Relaxed surfaces of TlYTe4 (P4/mcc)

Miller indices refer to the conventional cell with roughly a = 7.0 Å, c = 8.0 Å. A slab's termination, or an adsorbate's site, needn't be the most stable one. Unless it was free, the lattice is the bulk crystal's, which may come from another functional.

A (110) slab (24 Te, 6 Tl and 6 Y atoms), relaxed in r2SCAN+rVV10:
36
Lattice="8.015 0 0 0 9.8327 0 0 0 29.5653" pbc="T T F"
Te 4.008 0.615 7.733
Te 0 9.218 7.733
Te 0 2.025 8.516
Te 4.008 7.807 8.516
Tl 2.004 4.916 9.911
Tl 6.011 4.916 9.911
Y 2.004 0 10.005
Y 6.011 0 10.005
Te 4.008 2.297 10.897
Te 0 7.536 10.897
Te 0 1.01 12.239
Te 4.008 8.823 12.239
Te 0 3.802 12.45
Te 4.008 6.03 12.45
Te 4.008 2.736 13.721
Te 0 7.097 13.721
Tl 2.004 0 14.783
Tl 6.011 0 14.783
Y 2.004 4.916 14.783
Y 6.011 4.916 14.783
Te 0 2.736 15.844
Te 4.008 7.097 15.844
Te 4.008 3.802 17.115
Te 0 6.03 17.115
Te 4.008 1.01 17.326
Te 0 8.823 17.326
Te 0 2.297 18.668
Te 4.008 7.536 18.668
Y 2.004 0 19.56
Y 6.011 0 19.56
Tl 2.004 4.916 19.655
Tl 6.011 4.916 19.655
Te 4.008 2.025 21.049
Te 0 7.807 21.049
Te 0 0.615 21.832
Te 4.008 9.218 21.832

A (210) slab (32 Te, 8 Tl and 8 Y atoms), relaxed in r2SCAN+rVV10 with the first 18 atoms held:
48
Lattice="8.015 0 0 0 15.5469 0 0 0 29.5017" pbc="T T F"
Te 0 14.294 12.524
Te 0 10.21 12.894
Y 2.004 7.773 13.196
Y 6.011 7.773 13.196
Te 0 5.337 13.498
Te 0 1.253 13.869
Te 4.008 3.258 14.537
Te 4.008 15.333 14.602
Tl 2.004 12.438 14.751
Tl 6.011 12.438 14.751
Te 4.008 9.542 14.9
Te 4.008 6.07 14.964
Te 0 8.075 15.633
Te 0 3.991 16.004
Y 2.004 1.555 16.306
Y 6.011 1.555 16.306
Te 0 14.665 16.607
Te 0 10.581 16.978
Te 0 14.087 7.798
Te 4.008 15.243 8.167
Te 4.008 12.504 8.3
Tl 2.102 8.589 9.134
Tl 5.913 8.589 9.134
Te 0 0.801 9.356
Y 1.993 14.007 10.159
Y 6.022 14.007 10.159
Te 0 11.442 10.342
Te 0 6.978 10.823
Te 4.008 6.371 11.183
Te 4.008 9.665 11.524
Tl 2.085 3.341 11.719
Tl 5.93 3.341 11.719
Te 4.008 0.366 11.778
Te 4.008 12.425 12.095
Te 4.008 12.58 17.444
Tl 2.119 5.904 17.748
Tl 5.896 5.904 17.748
Te 4.008 8.865 17.667
Te 4.008 15.401 18.045
Te 4.008 3.015 18.244
Te 0 1.166 18.533
Y 2.086 10.76 19.243
Y 5.929 10.76 19.243
Te 0 13.028 19.219
Te 0 8.581 20.183
Te 4.008 12.247 21.143
Te 4.008 9.514 21.337
Te 0 10.944 21.58

A (100) slab (16 Te, 4 Tl and 4 Y atoms), relaxed in r2SCAN+rVV10:
24
Lattice="6.9528 0 0 0 8.015 0 0 0 29.2056" pbc="T T F"
Tl 0.361 6.365 7.955
Te 2.96 8.001 8.718
Te 4.467 3.989 9.243
Te 5.75 0.012 10.228
Te 1.317 4.016 10.231
Y 3.331 1.823 11.167
Y 3.36 6.192 11.173
Te 5.798 4.01 11.674
Te 0.984 0.016 12.118
Te 2.685 4.012 13.408
Te 4.371 0.005 13.519
Tl 6.95 1.988 14.61
Tl 6.942 6.016 14.582
Te 2.568 8 15.674
Te 4.254 3.992 15.784
Te 5.955 7.989 17.074
Te 1.141 3.995 17.518
Y 3.579 1.812 18.019
Y 3.608 6.181 18.025
Te 5.622 3.989 18.962
Te 1.189 7.992 18.964
Te 2.472 4.016 19.949
Te 3.979 0.003 20.474
Tl 6.578 1.64 21.237

A (111) slab (24 Te, 6 Tl and 6 Y atoms), relaxed in r2SCAN+rVV10 with the first 14 atoms held:
36
Lattice="9.8327 0 0 4.9164 9.4027 0 0 0 27.4599" pbc="T T F"
Te 5.973 9.089 11.428
Te 8.776 8.836 11.841
Te 2.216 3.709 12.536
Tl 4.916 5.97 12.682
Y 9.833 5.97 12.682
Te 12.049 8.23 12.829
Te 8.776 3.103 13.524
Te 5.973 2.85 13.936
Te 7.616 7.125 14.631
Tl 4.916 9.386 14.778
Y 9.833 9.386 14.778
Te 2.7 2.244 14.924
Te 10.89 6.519 15.619
Te 3.859 6.266 16.032
Te 9.079 1.703 7.58
Te 1.959 1.462 8.06
Te 7.174 6.177 8.347
Tl 9.546 8.312 8.663
Y 5.017 8.357 8.753
Te 3.817 5.607 9.098
Te 10.905 5.447 9.737
Te 7.641 0.246 10.405
Y 9.91 2.532 10.499
Tl 4.816 2.653 10.477
Te 7.612 4.751 10.741
Te 7.137 1.202 16.719
Tl 9.934 3.3 16.983
Y 4.839 3.42 16.961
Te 7.108 5.707 17.055
Te 3.844 0.505 17.723
Te 1.1 0.346 18.362
Y 4.816 6.998 18.707
Tl 10.119 7.043 18.797
Te 12.491 9.179 19.113
Te 2.957 4.49 19.4
Te 5.67 4.249 19.88
